Relaxed surfaces of TaWB2 (Amm2)

Miller indices refer to the conventional cell with roughly a = 3.1 Å, b = 3.2 Å, c = 8.6 Å. A slab's termination, or an adsorbate's site, needn't be the most stable one. Unless it was free, the lattice is the bulk crystal's, which may come from another functional.

A (111) slab (8 B, 4 Ta and 4 W atoms), relaxed in RPBE with the first 8 atoms held:
16
Lattice="4.5285 0 0 -1.1718 4.4545 0 0 0 22.2958" pbc="T T F"
B 1.209 1.502 6.244
B 0.143 0.073 6.492
W 3.494 2.089 6.552
Ta 1.222 3.876 6.822
B 3.515 0.867 8.389
W 1.251 1.559 8.57
Ta 3.515 3.307 9.03
B 1.251 4.027 9.219
B 1.316 0.303 10.601
W 3.58 0.994 10.772
Ta 1.328 2.722 11.186
B 3.583 3.433 11.395
W 1.342 0.388 12.877
B 2.418 4.18 13.098
Ta 3.634 2.168 13.344
B 1.35 2.797 13.557

A (111) slab (8 B, 4 Ta and 4 W atoms), relaxed in RPBE with the first 8 atoms held:
16
Lattice="4.5285 0 0 -1.1718 4.4545 0 0 0 22.2958" pbc="T T F"
B 1.363 2.811 6.221
Ta 3.643 2.179 6.445
B 2.428 4.195 6.684
W 1.353 0.399 6.918
B 3.595 3.452 8.389
Ta 1.33 2.733 8.578
W 3.595 0.984 9.037
B 1.33 0.292 9.219
B 1.271 4.017 10.621
Ta 3.542 3.304 10.808
W 1.263 1.556 11.168
B 3.511 0.889 11.345
Ta 1.253 3.876 12.979
W 3.519 2.072 13.23
B 0.175 0.06 13.322
B 1.237 1.495 13.531

A (111) slab with O added as an adsorbate (16 B, 1 O, 8 Ta and 8 W atoms), relaxed in RPBE with the first 16 atoms held:
33
Lattice="3.3567 4.4545 0 -5.7003 4.4545 0 0 0 22.2958" pbc="T T F"
B -4.491 5.957 6.244
B 0.038 5.957 6.244
B -5.557 4.528 6.492
B -1.028 4.528 6.492
W -1.035 2.089 6.552
W -2.207 6.543 6.552
Ta -3.307 3.876 6.822
Ta 1.222 3.876 6.822
B -1.013 0.867 8.389
B -2.185 5.321 8.389
W -4.449 6.013 8.57
W 0.079 6.013 8.57
Ta -1.013 3.307 9.03
Ta -2.185 7.762 9.03
B -3.277 4.027 9.219
B 1.251 4.027 9.219
B -4.378 4.761 10.596
B 0.149 4.763 10.588
W -0.929 0.993 10.773
W -2.127 5.455 10.765
Ta -3.208 2.726 11.213
Ta 1.323 2.723 11.173
B -0.971 3.443 11.404
B -2.122 7.889 11.426
W 0.207 4.837 12.846
W -4.338 4.852 12.892
B -2.039 4.188 12.964
B 2.418 4.171 12.984
Ta -0.862 2.165 13.332
Ta -2.049 6.608 13.365
B 1.371 2.79 13.543
B -3.073 2.763 13.719
O -4.116 3.332 14.545

A (111) slab with O added as an adsorbate (16 B, 1 O, 8 Ta and 8 W atoms), relaxed in RPBE with the first 16 atoms held:
33
Lattice="3.3567 4.4545 0 -5.7003 4.4545 0 0 0 22.2958" pbc="T T F"
B -3.165 2.811 6.221
B 1.363 2.811 6.221
Ta -0.886 2.179 6.445
Ta -2.057 6.634 6.445
B -2.101 4.195 6.684
B 2.428 4.195 6.684
W -4.347 4.853 6.918
W 0.181 4.853 6.918
B -0.934 3.452 8.389
B -2.106 7.907 8.389
Ta -3.198 2.733 8.578
Ta 1.33 2.733 8.578
W -0.934 0.984 9.037
W -2.106 5.439 9.037
B -4.37 4.747 9.219
B 0.159 4.747 9.219
B -3.255 4.016 10.611
B 1.268 4.013 10.62
Ta -0.986 3.297 10.807
Ta -2.161 7.77 10.807
W -4.444 6.013 11.196
W 0.086 5.995 11.162
B -1.014 0.899 11.342
B -2.185 5.33 11.342
Ta -3.261 3.871 12.966
Ta 1.239 3.903 12.989
B -5.528 4.482 13.163
B -1.001 4.596 13.163
W -2.149 6.538 13.199
W -1.04 2.063 13.261
B 0.081 5.978 13.531
B -4.398 5.9 13.661
O 0.59 2.423 14.491

A (111) slab with O added as an adsorbate (16 B, 1 O, 8 Ta and 8 W atoms), relaxed in RPBE with the first 16 atoms held:
33
Lattice="3.3567 4.4545 0 -5.7003 4.4545 0 0 0 22.2958" pbc="T T F"
B -3.165 2.811 6.221
B 1.363 2.811 6.221
Ta -0.886 2.179 6.445
Ta -2.057 6.634 6.445
B -2.101 4.195 6.684
B 2.428 4.195 6.684
W -4.347 4.853 6.918
W 0.181 4.853 6.918
B -0.934 3.452 8.389
B -2.106 7.907 8.389
Ta -3.198 2.733 8.578
Ta 1.33 2.733 8.578
W -0.934 0.984 9.037
W -2.106 5.439 9.037
B -4.37 4.747 9.219
B 0.159 4.747 9.219
B -3.262 4.032 10.605
B 1.265 4.019 10.611
Ta -0.996 3.329 10.811
Ta -2.164 7.749 10.782
W -4.413 6.017 11.186
W 0.075 6.038 11.188
B -1.003 0.876 11.358
B -2.179 5.36 11.397
Ta -3.299 3.885 12.959
Ta 1.217 3.881 12.955
B -5.564 4.595 13.077
B -1.036 4.604 13.141
W -1.046 2.104 13.215
B -4.528 5.97 13.491
B 0.096 5.961 13.498
W -2.217 6.592 13.714
O -2.229 6.774 15.428
